Relaxed structures: P42/nmc ZrO2(101) on P-3m1 SrZn2P2(0001)

2 cells of ZrO2(101) on 3 of SrZn2P2(0001), with [1-1-1] along [1-100]; the film is strained by −2.0% and −3.5% in the plane and +5.1% along its normal. The learned potential PET-MAD placed the film on the substrate, for up to three pairs of terminations. DFT then relaxed up to 6 Å on each side of the interface, with the rest of the substrate held and the rest of the film rigid, and the same atoms of each slab alone.

The interface (56 O, 24 P, 12 Sr, 24 Zn and 28 Zr atoms), relaxed in r2SCAN+rVV10:
144
Lattice="0 7.0461 0 -6.1021 -3.523 0 0 0 64" pbc="T T F"
Zn -4.07 -2.347 7.686
Zn -2.036 1.176 7.686
Zn -0.002 4.699 7.686
P -2.037 -1.174 8.034
P -4.071 2.349 8.034
P -0.003 2.349 8.034
Sr -4.07 0.001 10.1
Sr -0.002 0.001 10.1
Sr -2.036 3.524 10.1
P -4.069 -2.349 12.035
P -2.035 1.174 12.035
P -0.001 4.697 12.035
Zn -2.034 -1.174 12.699
Zn -4.068 2.349 12.699
Zn 0 2.349 12.699
Zn -4.068 -2.349 14.541
Zn -2.034 1.174 14.541
Zn 0 4.697 14.541
P -2.034 -1.174 15.209
P -4.068 2.349 15.209
P 0 2.349 15.209
Sr -4.068 0 17.16
Sr 0 0 17.16
Sr -2.034 3.523 17.16
P -4.068 -2.349 19.111
P -2.034 1.174 19.111
P 0 4.697 19.111
Zn -2.034 -1.174 19.778
Zn -4.068 2.349 19.778
Zn 0 2.349 19.778
Zn -4.068 -2.349 21.621
Zn -2.034 1.174 21.621
Zn 0 4.697 21.621
P -2.034 -1.174 22.288
P -4.068 2.349 22.288
P 0 2.349 22.288
Sr -4.068 0 24.239
Sr 0 0 24.239
Sr -2.034 3.523 24.239
P -4.068 -2.349 26.19
P -2.034 1.174 26.19
P 0 4.697 26.19
Zn -2.034 -1.174 26.857
Zn -4.068 2.349 26.857
Zn 0 2.349 26.857
Zn -4.068 -2.349 28.7
Zn -2.034 1.174 28.7
Zn 0 4.697 28.7
P -4.07 2.343 29.364
P -0.005 2.352 29.365
P -2.029 5.87 29.368
Sr -6.075 -3.493 31.313
Sr -4.057 -0.025 31.302
Sr -2.078 3.504 31.315
P -0.004 4.694 33.052
P -2.015 1.128 33.449
P -4.083 -2.325 33.459
Zn -1.946 5.802 33.761
Zn -4.139 2.276 33.865
Zn -0.062 2.479 33.859
O -4.136 1.52 35.779
O -0.883 2.971 35.889
O -0.98 6.121 36.012
Zr -2.093 1.052 36.324
O -4.038 4.409 36.495
Zr -5.162 -0.891 37.002
Zr -5.195 2.776 36.972
Zr -2.044 4.558 36.953
O -3.123 -0.442 37.312
O -0.277 1.064 37.511
O -5.99 0.889 37.803
O -2.756 2.527 37.751
O -2.136 4.706 38.998
O -5.084 2.917 39.053
O -4.932 -1.04 39.198
O -1.916 0.769 39.569
Zr -2.964 2.632 39.788
Zr -6.041 0.931 39.88
Zr -6.077 -2.585 40.077
Zr -3.036 -0.813 40.107
O -1.023 2.88 40.545
O -4.149 1.058 40.572
O -3.877 4.248 40.911
O -0.83 5.984 40.912
O -3.063 -0.717 42.161
O -0.012 1.045 42.161
O -5.898 0.66 42.496
O -2.847 2.421 42.496
Zr -3.944 4.329 42.992
Zr -0.893 6.09 42.992
Zr -3.979 0.861 43.2
Zr -0.928 2.622 43.2
O -5.08 2.773 43.704
O -2.029 4.535 43.704
O -4.859 -1.137 44.032
O -1.808 0.624 44.032
O -4.05 0.992 45.27
O -0.998 2.754 45.27
O -3.833 4.13 45.604
O -0.782 5.892 45.604
Zr -4.931 -1.008 46.1
Zr -1.879 0.753 46.1
Zr -4.966 2.57 46.309
Zr -1.915 4.331 46.309
O -6.066 -2.564 46.812
O -3.015 -0.802 46.812
O -5.846 0.572 47.14
O -2.795 2.333 47.14
O -5.036 2.701 48.378
O -1.985 4.463 48.378
O -4.82 -1.207 48.712
O -1.769 0.555 48.712
Zr -5.917 0.701 49.209
Zr -2.866 2.462 49.209
Zr -5.953 -2.767 49.417
Zr -2.902 -1.006 49.417
O -4.002 0.907 49.92
O -0.951 2.668 49.92
O -3.782 4.042 50.248
O -0.731 5.804 50.248
O -6 -2.686 51.483
O -2.948 -0.925 51.483
O -5.802 0.501 51.783
O -2.751 2.263 51.783
Zr -3.845 4.163 52.349
Zr -0.794 5.924 52.349
Zr -3.864 0.665 52.456
Zr -0.813 2.427 52.456
O -4.956 2.564 53.057
O -1.905 4.325 53.057
O -4.775 -1.288 53.307
O -1.724 0.474 53.307
O -3.915 0.742 54.52
O -0.864 2.503 54.52
O -3.734 3.979 54.741
O -0.683 5.74 54.741
Zr -4.858 -1.141 55.421
Zr -1.807 0.621 55.421
Zr -4.825 2.372 55.408
Zr -1.774 4.134 55.408
O -5.913 -2.828 56.152
O -2.862 -1.066 56.152
O -5.806 0.471 56.327
O -2.755 2.233 56.327

The strained slab of P42/nmc ZrO2(101) alone (56 O and 28 Zr atoms), relaxed in r2SCAN+rVV10:
84
Lattice="0 7.0461 0 -6.1021 -3.523 0 0 0 33.6" pbc="T T F"
O -4.115 1.056 6.681
O -1.066 2.817 6.681
O -3.986 4.371 6.847
O -0.935 6.132 6.846
Zr -5.042 -0.824 7.589
Zr -1.992 0.94 7.588
Zr -5.042 2.677 7.582
Zr -1.99 4.439 7.582
O -3.1 -0.682 8.258
O -0.048 1.078 8.257
O -5.998 0.799 8.47
O -2.948 2.56 8.472
O -5.128 2.818 9.699
O -2.076 4.58 9.698
O -4.944 -1.013 9.939
O -1.893 0.749 9.939
Zr -6.036 0.875 10.539
Zr -2.985 2.636 10.54
Zr -6.051 -2.618 10.659
Zr -3 -0.856 10.658
O -4.096 1.036 11.226
O -1.045 2.798 11.226
O -3.906 4.231 11.518
O -0.856 5.993 11.518
O -3.069 -0.736 12.761
O -0.018 1.026 12.761
O -5.904 0.64 13.095
O -2.852 2.402 13.095
Zr -3.95 4.31 13.591
Zr -0.899 6.071 13.591
Zr -3.985 0.842 13.8
Zr -0.934 2.603 13.8
O -5.086 2.754 14.303
O -2.035 4.516 14.303
O -4.865 -1.157 14.631
O -1.814 0.605 14.631
O -4.055 0.973 15.869
O -1.004 2.735 15.869
O -3.839 4.111 16.203
O -0.788 5.873 16.203
Zr -4.936 -1.027 16.7
Zr -1.885 0.734 16.7
Zr -4.972 2.551 16.908
Zr -1.921 4.312 16.908
O -6.072 -2.583 17.411
O -3.021 -0.821 17.411
O -5.852 0.552 17.739
O -2.801 2.314 17.739
O -5.042 2.682 18.977
O -1.991 4.444 18.977
O -4.826 -1.226 19.312
O -1.775 0.535 19.312
Zr -5.923 0.682 19.808
Zr -2.872 2.443 19.808
Zr -5.958 -2.787 20.016
Zr -2.908 -1.025 20.016
O -4.008 0.888 20.519
O -0.957 2.649 20.519
O -3.788 4.023 20.848
O -0.737 5.784 20.848
O -6.005 -2.705 22.082
O -2.954 -0.944 22.082
O -5.808 0.482 22.382
O -2.757 2.244 22.382
Zr -3.851 4.144 22.948
Zr -0.8 5.905 22.948
Zr -3.87 0.646 23.055
Zr -0.819 2.407 23.055
O -4.961 2.545 23.657
O -1.91 4.306 23.657
O -4.781 -1.307 23.906
O -1.73 0.455 23.906
O -3.921 0.723 25.119
O -0.87 2.484 25.119
O -3.74 3.959 25.34
O -0.689 5.721 25.34
Zr -4.864 -1.16 26.02
Zr -1.813 0.602 26.02
Zr -4.83 2.353 26.007
Zr -1.779 4.114 26.007
O -5.918 -2.847 26.752
O -2.867 -1.086 26.752
O -5.812 0.452 26.927
O -2.761 2.213 26.927
